Relaxed structures: Fm-3m Pt(111) on Pbcn Mo2C(111)

15 cells of Pt(111) on 2 of Mo2C(111), with [10-1] along [01-1]; the film is strained by +2.2% and −4.5% in the plane and +1.6% along its normal. The learned potential PET-MAD placed the film on the substrate, for up to three pairs of terminations. DFT then relaxed up to 6 Å on each side of the interface, with the rest of the substrate held and the rest of the film rigid, and the same atoms of each slab alone.

The interface (C32Mo64Pt90), relaxed in r2SCAN+rVV10:
186
Lattice="3.8578 6.985 0 -10.1996 6.985 0 0 0 38.4" pbc="T T F"
C 0.022 0.194 7.027
Mo -0.17 2.314 7.016
C -3.149 7.178 7.027
Mo -3.341 9.299 7.016
C -1.489 3.854 7.158
Mo -8.09 7.289 7.192
Mo -1.061 7.289 7.192
C -4.66 10.839 7.158
Mo -5.149 7.086 7.626
Mo 1.879 7.086 7.626
C -5.032 5.015 7.837
C 1.997 5.015 7.837
Mo -2.949 5.192 7.793
C -6.655 8.593 7.77
C 0.374 8.593 7.77
Mo -6.12 12.177 7.793
Mo -7.101 5.028 8.167
Mo -0.072 5.028 8.167
Mo -8.125 9.971 8.36
Mo -1.096 9.971 8.36
Mo -2.056 2.689 8.869
Mo -5.227 9.674 8.869
Mo 0.218 0.824 9.19
Mo -2.953 7.809 9.19
Mo -7.101 7.541 9.707
Mo -0.072 7.541 9.707
Mo -4.9 5.606 9.982
Mo 2.129 5.606 9.982
C -6.977 5.465 10.18
C 0.051 5.465 10.18
C -8.546 8.999 10.162
C -1.517 8.999 10.162
Mo -2.04 5.305 10.368
Mo -5.211 12.29 10.368
Mo 0.214 3.433 10.749
Mo -2.957 10.418 10.749
C -1.863 3.28 10.919
C -3.446 6.79 10.949
C 3.583 6.79 10.949
C -5.034 10.264 10.919
Mo -3.937 3.183 11.164
Mo -7.107 10.167 11.164
Mo -1.728 1.25 11.44
Mo -4.899 8.235 11.44
Mo -9.011 7.922 11.928
Mo -1.982 7.922 11.928
Mo -6.843 6.069 12.188
Mo 0.185 6.069 12.188
Mo -3.923 5.768 12.701
Mo 3.105 5.773 12.723
Mo -1.728 3.831 12.956
Mo -4.913 10.83 12.954
C -3.804 3.694 13.18
C -5.404 7.186 13.201
C 1.649 7.2 13.212
C -6.983 10.686 13.207
Mo 1.139 3.554 13.4
Mo -2.035 10.561 13.371
Mo 0.232 8.664 13.732
Mo -6.822 8.67 13.773
C -7.335 5.043 13.935
C -0.283 5.042 13.945
C -8.911 8.527 13.979
C -1.858 8.528 13.954
Mo -3.947 8.389 14.146
Mo -0.798 1.415 14.276
Mo -1.769 6.452 14.427
Mo -8.789 6.474 14.477
Mo -5.859 6.129 14.953
Mo 1.222 6.113 14.963
Mo -3.68 4.353 15.164
Mo -6.844 11.323 15.225
Mo -0.771 4.044 15.707
Mo -3.918 10.961 15.674
Mo -1.659 9.01 15.971
Mo -8.726 9.079 16.023
C -3.813 8.909 16.117
C -5.38 12.45 16.238
C -0.618 1.922 16.307
C -2.174 5.486 16.253
Mo -5.921 8.736 16.464
Mo 1.124 8.777 16.515
Mo -3.726 6.864 16.613
Mo 3.318 6.881 16.843
C -4.186 3.266 16.903
C 1.21 6.767 16.98
C -7.245 10.271 17.086
Mo -7.811 6.712 17.152
C -5.739 6.724 17.154
Mo -0.834 6.762 17.271
Mo -5.634 4.587 17.538
Mo 1.543 4.757 17.567
Mo -2.821 4.388 17.869
Mo -5.588 11.251 17.9
Mo -3.512 9.452 18.046
Mo -0.489 2.998 18.085
Pt -7.889 9.01 18.63
Pt -6.099 6.738 19.29
Pt -3.143 6.936 19.27
Pt -2.77 2.004 19.467
Pt -8.952 6.545 19.494
Pt 2.34 6.575 19.52
Pt -0.387 6.697 19.746
Pt -1.625 9.109 19.707
Pt -5.208 9.117 19.838
Pt -3.445 11.364 19.797
Pt -4.42 4.582 19.947
Pt 0.954 4.285 20.08
Pt -0.05 1.755 20.174
Pt -1.703 4.402 20.15
Pt -6.599 11.306 20.225
Pt -7.439 7.367 21.737
Pt -4.686 7.381 21.863
Pt -1.924 7.478 22
Pt 0.967 7.46 22.029
Pt -3.404 9.722 22.055
Pt -0.507 9.749 22.125
Pt -5.962 5.083 22.163
Pt -4.862 12.028 22.174
Pt -0.005 0.287 22.317
Pt -1.559 2.721 22.272
Pt 1.261 2.659 22.302
Pt -3.179 5.155 22.301
Pt -6.241 9.677 22.28
Pt 2.336 5.135 22.369
Pt -0.394 5.179 22.351
Pt -7.342 5.79 24.446
Pt -6.056 8.09 24.422
Pt -3.293 8.136 24.372
Pt -0.467 8.146 24.412
Pt -1.485 1.133 24.493
Pt -3.022 3.479 24.509
Pt -0.2 3.481 24.542
Pt -4.587 5.823 24.492
Pt -1.787 5.861 24.543
Pt -8.804 8.082 24.507
Pt -4.752 10.428 24.494
Pt -1.969 10.441 24.453
Pt -6.273 12.743 24.547
Pt 1.037 5.853 24.569
Pt -7.586 10.447 24.552
Pt -0.063 1.874 26.782
Pt -4.4 4.203 26.782
Pt -1.589 4.203 26.782
Pt 1.223 4.203 26.782
Pt -8.737 6.531 26.782
Pt -5.926 6.531 26.782
Pt -3.114 6.531 26.782
Pt -0.303 6.531 26.782
Pt 2.509 6.531 26.782
Pt -7.451 8.859 26.782
Pt -4.64 8.859 26.782
Pt -1.828 8.859 26.782
Pt 0.983 8.859 26.782
Pt -6.165 11.188 26.782
Pt -3.354 11.188 26.782
Pt 0.018 0.316 29.066
Pt -1.507 2.644 29.066
Pt 1.304 2.644 29.066
Pt -5.844 4.972 29.066
Pt -3.033 4.972 29.066
Pt -0.221 4.972 29.066
Pt 2.59 4.972 29.066
Pt -7.37 7.301 29.066
Pt -4.558 7.301 29.066
Pt -1.747 7.301 29.066
Pt 1.065 7.301 29.066
Pt -6.084 9.629 29.066
Pt -3.273 9.629 29.066
Pt -0.461 9.629 29.066
Pt -4.798 11.957 29.066
Pt -1.438 1.095 31.391
Pt -2.963 3.424 31.391
Pt -0.151 3.424 31.391
Pt -7.3 5.752 31.391
Pt -4.489 5.752 31.391
Pt -1.677 5.752 31.391
Pt 1.134 5.752 31.391
Pt -8.826 8.081 31.391
Pt -6.014 8.081 31.391
Pt -3.203 8.081 31.391
Pt -0.391 8.081 31.391
Pt -7.54 10.409 31.391
Pt -4.728 10.409 31.391
Pt -1.917 10.409 31.391
Pt -6.254 12.737 31.391

The strained slab of Fm-3m Pt(111) alone (Pt90), relaxed in r2SCAN+rVV10:
90
Lattice="3.8578 6.985 0 -10.1996 6.985 0 0 0 25.6" pbc="T T F"
Pt -0.286 2.008 7.065
Pt -4.623 4.336 7.065
Pt -1.812 4.336 7.065
Pt 1 4.336 7.065
Pt -8.96 6.664 7.065
Pt -6.149 6.665 7.065
Pt -3.337 6.665 7.065
Pt -0.526 6.665 7.065
Pt 2.285 6.665 7.065
Pt -7.674 8.993 7.065
Pt -4.863 8.993 7.064
Pt -2.052 8.993 7.065
Pt 0.76 8.993 7.065
Pt -6.389 11.321 7.065
Pt -3.577 11.321 7.065
Pt -0.122 0.397 9.386
Pt -1.647 2.725 9.386
Pt 1.165 2.725 9.386
Pt -5.984 5.053 9.386
Pt -3.173 5.053 9.386
Pt -0.361 5.053 9.386
Pt 2.451 5.053 9.386
Pt -7.51 7.382 9.386
Pt -4.698 7.381 9.386
Pt -1.886 7.381 9.386
Pt 0.925 7.382 9.386
Pt -6.223 9.71 9.386
Pt -3.412 9.71 9.386
Pt -0.601 9.71 9.386
Pt -4.938 12.038 9.386
Pt -1.524 1.147 11.663
Pt -3.05 3.475 11.663
Pt -0.238 3.475 11.663
Pt -7.387 5.803 11.663
Pt -4.575 5.803 11.663
Pt -1.764 5.803 11.663
Pt 1.048 5.803 11.663
Pt -8.912 8.132 11.663
Pt -6.101 8.131 11.663
Pt -3.289 8.131 11.663
Pt -0.478 8.132 11.663
Pt -7.626 10.46 11.663
Pt -4.815 10.46 11.663
Pt -2.004 10.46 11.663
Pt -6.341 12.788 11.663
Pt -0.123 1.895 13.94
Pt -4.46 4.224 13.94
Pt -1.648 4.224 13.94
Pt 1.163 4.224 13.94
Pt -8.797 6.552 13.94
Pt -5.985 6.552 13.94
Pt -3.174 6.552 13.94
Pt -0.363 6.552 13.94
Pt 2.449 6.552 13.94
Pt -7.511 8.88 13.94
Pt -4.699 8.88 13.94
Pt -1.888 8.88 13.94
Pt 0.923 8.88 13.94
Pt -6.225 11.209 13.94
Pt -3.413 11.209 13.94
Pt -0.041 0.337 16.224
Pt -1.567 2.665 16.224
Pt 1.244 2.665 16.224
Pt -5.904 4.993 16.224
Pt -3.092 4.993 16.224
Pt -0.281 4.993 16.224
Pt 2.53 4.993 16.224
Pt -7.43 7.322 16.224
Pt -4.618 7.322 16.224
Pt -1.807 7.322 16.224
Pt 1.005 7.322 16.224
Pt -6.144 9.65 16.224
Pt -3.332 9.65 16.224
Pt -0.521 9.65 16.224
Pt -4.858 11.978 16.224
Pt -1.497 1.117 18.549
Pt -3.023 3.445 18.549
Pt -0.211 3.445 18.549
Pt -7.36 5.773 18.549
Pt -4.548 5.773 18.549
Pt -1.737 5.773 18.549
Pt 1.075 5.773 18.549
Pt -8.885 8.101 18.549
Pt -6.074 8.101 18.549
Pt -3.262 8.101 18.549
Pt -0.451 8.101 18.549
Pt -7.599 10.43 18.549
Pt -4.788 10.43 18.549
Pt -1.976 10.43 18.549
Pt -6.313 12.758 18.549

The interface (C32Mo64Pt90), relaxed in r2SCAN+rVV10:
186
Lattice="3.8578 6.985 0 -10.1996 6.985 0 0 0 38.4" pbc="T T F"
Mo -2.902 2.591 6.892
Mo -6.073 9.576 6.892
Mo -0.145 2.232 7.411
Mo -3.316 9.217 7.411
C 0.075 0.135 7.499
C -1.476 3.864 7.514
C -3.096 7.12 7.499
C -4.647 10.849 7.514
Mo -8.094 7.329 7.635
Mo -1.065 7.329 7.635
Mo -5.119 7.088 8.026
Mo 1.91 7.088 8.026
Mo -2.996 5.161 8.216
Mo -6.167 12.146 8.216
C -5.073 5.043 8.285
C 1.956 5.043 8.285
C -6.627 8.547 8.467
C 0.402 8.547 8.467
Mo -7.115 4.963 8.615
Mo -0.087 4.963 8.615
Mo -8.138 10.014 8.826
Mo -1.109 10.014 8.826
Mo -1.948 2.704 9.43
Mo -5.119 9.69 9.43
Mo 0.227 0.842 9.665
Mo -2.944 7.827 9.665
Mo -7.112 7.524 10.212
Mo -0.083 7.524 10.212
Mo -4.899 5.603 10.447
Mo 2.13 5.603 10.447
C -6.976 5.456 10.648
C 0.052 5.456 10.648
C -8.545 9.003 10.651
C -1.517 9.003 10.651
Mo -2.033 5.32 10.846
Mo -5.204 12.305 10.846
Mo 0.213 3.439 11.223
Mo -2.958 10.425 11.223
C -1.867 3.301 11.444
C -3.451 6.792 11.425
C 3.578 6.792 11.425
C -5.038 10.286 11.444
Mo -3.946 3.185 11.654
Mo -7.117 10.17 11.654
Mo -1.731 1.244 11.921
Mo -4.902 8.229 11.921
Mo -9.011 7.922 12.414
Mo -1.982 7.922 12.414
Mo -6.843 6.069 12.675
Mo 0.185 6.069 12.675
Mo -3.931 5.765 13.156
Mo 3.099 5.774 13.195
Mo -1.71 3.835 13.463
Mo -4.9 10.832 13.462
C -3.804 3.697 13.663
C -5.392 7.21 13.666
C 1.658 7.22 13.686
C -6.99 10.69 13.697
Mo 1.132 3.545 13.902
Mo -2.037 10.556 13.859
Mo -6.832 8.675 14.248
Mo 0.229 8.675 14.233
C -7.319 5.031 14.438
C -0.275 5.029 14.444
C -8.914 8.535 14.516
C -1.855 8.533 14.467
Mo -3.951 8.398 14.649
Mo -0.814 1.434 14.748
Mo -8.775 6.475 14.937
Mo -1.754 6.461 14.918
Mo 1.176 6.146 15.419
Mo -5.836 6.165 15.4
Mo -3.718 4.39 15.623
Mo -6.838 11.323 15.713
Mo -0.721 4.02 16.235
Mo -3.901 10.959 16.192
Mo -1.756 9.031 16.483
Mo -8.749 9.077 16.567
C -2.191 5.501 16.66
C -5.418 12.492 16.689
Mo -5.847 8.784 16.848
C -3.796 8.95 16.75
C -0.626 1.994 16.921
Mo 1.141 8.777 16.896
Mo -3.705 6.913 17.136
C -4.224 3.214 17.357
C 1.248 6.797 17.445
Mo 3.327 6.971 17.47
Mo -7.731 6.621 17.58
C -5.702 6.795 17.576
C -7.279 10.168 17.598
Mo 1.453 4.749 17.783
Mo -0.782 6.645 17.798
Mo -5.636 4.656 17.907
Mo -2.827 4.356 18.212
Mo -5.603 11.208 18.274
Pt -0.429 3.086 18.793
Pt -6.028 7.605 19.545
Pt -9.005 7.808 19.521
Pt -3.063 7.571 19.639
Pt -7.62 10.051 19.733
Pt -7.418 5.288 19.902
Pt 2.306 7.817 19.917
Pt -4.56 9.768 20.017
Pt -1.897 9.977 20.001
Pt -0.375 7.71 20.113
Pt -6.466 12.591 20.144
Pt -4.457 5.344 20.183
Pt -1.614 5.326 20.24
Pt 1.009 5.319 20.213
Pt -2.982 3.004 20.344
Pt -7.438 8.316 21.907
Pt -0.014 1.347 22.13
Pt 1.292 3.613 22.246
Pt -4.678 8.286 22.248
Pt -6.191 10.66 22.196
Pt -8.765 6.048 22.317
Pt -6.009 6.037 22.293
Pt -1.91 8.386 22.347
Pt -3.433 10.692 22.342
Pt -1.438 3.662 22.432
Pt -4.446 3.715 22.483
Pt -3.107 6.037 22.457
Pt 2.476 6.043 22.47
Pt -0.303 6.072 22.523
Pt 1.025 8.358 22.493
Pt -8.804 9.048 24.491
Pt -7.348 6.768 24.598
Pt -4.564 6.756 24.645
Pt -6.076 9.074 24.551
Pt -3.292 9.085 24.633
Pt -4.795 11.408 24.634
Pt -1.382 2.088 24.668
Pt -5.865 4.444 24.661
Pt -2.962 4.415 24.694
Pt -0.096 4.407 24.669
Pt -1.727 6.778 24.719
Pt 1.134 6.769 24.744
Pt -0.452 9.098 24.689
Pt -7.535 11.381 24.652
Pt -6.257 13.74 24.665
Pt -2.84 2.829 26.94
Pt -0.029 2.829 26.94
Pt -7.177 5.157 26.94
Pt -4.366 5.157 26.94
Pt -1.554 5.157 26.94
Pt 1.257 5.157 26.94
Pt -8.703 7.486 26.94
Pt -5.891 7.486 26.94
Pt -3.08 7.486 26.94
Pt -0.268 7.486 26.94
Pt 2.543 7.486 26.94
Pt -7.417 9.814 26.94
Pt -4.605 9.814 26.94
Pt -1.794 9.814 26.94
Pt -6.131 12.142 26.94
Pt 0.053 1.27 29.224
Pt -4.284 3.599 29.224
Pt -1.473 3.599 29.224
Pt 1.339 3.599 29.224
Pt -8.621 5.927 29.224
Pt -5.81 5.927 29.224
Pt -2.998 5.927 29.224
Pt -0.187 5.927 29.224
Pt 2.625 5.927 29.224
Pt -7.335 8.255 29.224
Pt -4.524 8.255 29.224
Pt -1.712 8.255 29.224
Pt 1.099 8.255 29.224
Pt -6.049 10.584 29.224
Pt -3.238 10.584 29.224
Pt -1.403 2.05 31.549
Pt -5.74 4.378 31.549
Pt -2.929 4.378 31.549
Pt -0.117 4.378 31.549
Pt -7.266 6.707 31.549
Pt -4.454 6.707 31.549
Pt -1.642 6.707 31.549
Pt 1.169 6.707 31.549
Pt -8.791 9.035 31.549
Pt -5.98 9.035 31.549
Pt -3.168 9.035 31.549
Pt -0.357 9.035 31.549
Pt -7.505 11.363 31.549
Pt -4.694 11.363 31.549
Pt -6.219 13.692 31.549

The interface (C32Mo64Pt90), relaxed in r2SCAN+rVV10:
186
Lattice="3.8578 6.985 0 -10.1996 6.985 0 0 0 38.4" pbc="T T F"
Mo -5.231 4.07 6.923
Mo 1.798 4.07 6.923
Mo -3.083 2.787 7.209
Mo -6.253 9.771 7.209
Mo -0.032 2.372 7.678
Mo -3.202 9.357 7.678
C 0.052 0.264 7.806
C -1.506 3.855 7.821
C -3.119 7.248 7.806
C -4.676 10.84 7.821
Mo -8.104 7.359 7.969
Mo -1.076 7.359 7.969
Mo -5.123 7.141 8.344
Mo 1.906 7.141 8.344
Mo -2.944 5.262 8.496
Mo -6.115 12.247 8.496
C -5.074 5.098 8.664
C 1.955 5.098 8.664
C -6.618 8.572 8.765
C 0.411 8.572 8.765
Mo -7.187 5.016 8.929
Mo -0.158 5.016 8.929
Mo -8.094 10.017 9.271
Mo -1.066 10.017 9.271
Mo -1.957 2.724 9.749
Mo -5.128 9.709 9.749
Mo 0.206 0.863 10.003
Mo -2.965 7.848 10.003
Mo -7.099 7.536 10.539
Mo -0.071 7.536 10.539
Mo -4.897 5.628 10.743
Mo 2.132 5.628 10.743
C -6.975 5.464 10.981
C 0.054 5.464 10.981
C -8.563 8.974 11.037
C -1.534 8.974 11.037
Mo -2.032 5.326 11.173
Mo -5.203 12.311 11.173
Mo 0.208 3.455 11.573
Mo -2.963 10.44 11.573
C -1.868 3.302 11.767
C -3.448 6.793 11.756
C 3.581 6.793 11.756
C -5.039 10.287 11.767
Mo -3.938 3.176 12.005
Mo -7.109 10.161 12.005
Mo -1.744 1.235 12.238
Mo -4.914 8.22 12.238
Mo -9.011 7.922 12.753
Mo -1.982 7.922 12.753
Mo -6.851 6.052 13.033
Mo 0.176 6.062 13.02
Mo -3.94 5.764 13.496
Mo 3.09 5.761 13.511
Mo -1.714 3.854 13.797
Mo -4.884 10.814 13.81
C -3.801 3.713 14.031
C -5.387 7.218 13.984
C 1.631 7.215 13.979
C -6.966 10.69 14.053
Mo 1.152 3.575 14.243
Mo -2.028 10.553 14.241
Mo -6.819 8.676 14.6
Mo 0.199 8.681 14.585
C -0.279 5.026 14.796
C -8.887 8.517 14.794
C -1.867 8.53 14.817
C -3.446 11.975 14.835
Mo -0.775 1.439 14.94
Mo -3.943 8.398 15.002
Mo -8.77 6.428 15.232
Mo -1.754 6.44 15.254
Mo -5.817 6.181 15.725
Mo 1.173 6.21 15.726
Mo -3.619 4.38 16.03
Mo -6.802 11.315 16.088
Mo -0.726 4.015 16.617
Mo -3.937 10.974 16.657
Mo -8.797 9.011 16.829
Mo -1.732 8.997 16.868
C -0.665 1.951 16.974
C -3.8 8.891 17.042
C -2.182 5.443 17.078
C -5.383 12.429 17.052
Mo 1.153 8.825 17.171
Mo -5.874 8.848 17.308
Mo -3.663 6.888 17.622
Mo 3.381 6.911 17.599
C -4.113 3.276 17.752
Mo -7.759 6.663 17.838
C -5.704 6.805 17.828
C 1.331 6.867 17.844
C -7.37 10.201 17.837
Mo -0.745 6.644 17.926
Mo -5.613 4.663 18.043
Mo 1.416 4.733 17.999
Pt -0.611 3.311 19.415
Pt -9.251 7.934 19.644
Pt -3.434 3.195 19.673
Pt -5.103 10.195 19.694
Pt 1.928 7.855 19.755
Pt -2.218 5.58 19.894
Pt -6.39 7.835 19.875
Pt -7.822 10.171 19.869
Pt -6.704 12.588 19.967
Pt -7.777 5.518 20.11
Pt -3.676 7.897 20.093
Pt -0.977 7.98 20.116
Pt -2.448 10.214 20.1
Pt 0.518 5.592 20.208
Pt -4.893 5.531 20.281
Pt -0.499 1.646 21.971
Pt -1.974 3.949 22.089
Pt -7.929 8.614 22.143
Pt 0.603 8.629 22.226
Pt 0.763 3.93 22.259
Pt -9.238 6.329 22.302
Pt 2.03 6.328 22.328
Pt -5.181 8.653 22.299
Pt -6.657 10.972 22.267
Pt -4.765 3.903 22.398
Pt -6.402 6.292 22.401
Pt -0.815 6.344 22.437
Pt -3.88 10.955 22.379
Pt -3.534 6.297 22.459
Pt -2.346 8.664 22.456
Pt -1.864 2.363 24.497
Pt 0.881 2.361 24.512
Pt -6.239 4.681 24.638
Pt -3.369 4.671 24.624
Pt -0.615 4.686 24.594
Pt 2.155 4.704 24.612
Pt -7.812 7.037 24.599
Pt -4.993 7.039 24.644
Pt 0.674 7.043 24.636
Pt 3.453 7.048 24.582
Pt -0.826 9.344 24.631
Pt -6.555 9.364 24.587
Pt -5.257 11.698 24.616
Pt -2.155 7.047 24.711
Pt -3.743 9.376 24.66
Pt -3.293 3.103 26.898
Pt -0.482 3.103 26.898
Pt -7.63 5.432 26.898
Pt -4.819 5.432 26.898
Pt -2.007 5.432 26.898
Pt 0.804 5.432 26.898
Pt -9.156 7.76 26.898
Pt -6.344 7.76 26.898
Pt -3.533 7.76 26.898
Pt -0.721 7.76 26.898
Pt 2.09 7.76 26.898
Pt -7.87 10.088 26.898
Pt -5.058 10.088 26.898
Pt -2.247 10.088 26.898
Pt -6.584 12.417 26.898
Pt -0.4 1.545 29.181
Pt -4.737 3.873 29.181
Pt -1.926 3.873 29.181
Pt 0.886 3.873 29.181
Pt -6.263 6.201 29.181
Pt -3.451 6.201 29.181
Pt -0.64 6.201 29.181
Pt 2.172 6.201 29.181
Pt -7.788 8.53 29.181
Pt -4.977 8.53 29.181
Pt -2.165 8.53 29.181
Pt 0.646 8.53 29.181
Pt -6.502 10.858 29.181
Pt -3.691 10.858 29.181
Pt -5.216 13.186 29.181
Pt -1.856 2.325 31.507
Pt 0.956 2.325 31.507
Pt -6.193 4.653 31.507
Pt -3.381 4.653 31.507
Pt -0.57 4.653 31.507
Pt 2.242 4.653 31.507
Pt -7.718 6.981 31.507
Pt -4.907 6.981 31.507
Pt -2.095 6.981 31.507
Pt 0.716 6.981 31.507
Pt 3.528 6.981 31.507
Pt -6.432 9.31 31.507
Pt -3.621 9.31 31.507
Pt -0.809 9.31 31.507
Pt -5.146 11.638 31.507
